Relaxed crystal structures

Ag2ZnGeS4 (Pmn21), relaxed in r2SCAN+rVV10:
{"group": "Pmn2_1", "cell": {"a": 7.399, "b": 7.05, "c": 6.479}, "sites": [["Ag", "4b", 0.2595, 0.3325, -0.003], ["Zn", "2a", 0, 0.8573, -0.0255], ["Ge", "2a", 0, 0.1618, 0.4805], ["S", "4b", 0.2455, 0.3248, 0.3824], ["S", "2a", 0, 0.1524, 0.8234], ["S", "2a", 0, 0.8781, 0.3356]]}

Cu2CdGeS4 (Pc), relaxed in r2SCAN+rVV10:
{"group": "Pn", "cell": {"a": 7.529, "b": 6.612, "c": 6.287, "beta": 89.81}, "sites": [["Cu", "2a", 0.255, 0.3238, 0], ["Cd", "2a", 0.7488, 0.3304, 0.0012], ["Cu", "2a", 0.0032, 0.8436, -0.007], ["Ge", "2a", 0.0016, 0.169, 0.4936], ["S", "2a", 0.2506, 0.3107, 0.3613], ["S", "2a", 0.7543, 0.3421, 0.4031], ["S", "2a", 0.0202, 0.1606, 0.8492], ["S", "2a", -0.0154, 0.8575, 0.3561]]}

CuInGeS4 (I-4), relaxed in r2SCAN+rVV10:
{"group": "I-4", "cell": {"a": 5.25, "c": 10.771}, "sites": [["Cu", "2a", 0, 0, 0], ["In", "2d", 0, 0.5, 0.75], ["Ge", "2b", 0, 0, 0.5], ["S", "8g", 0.2307, 0.2815, 0.1209]]}
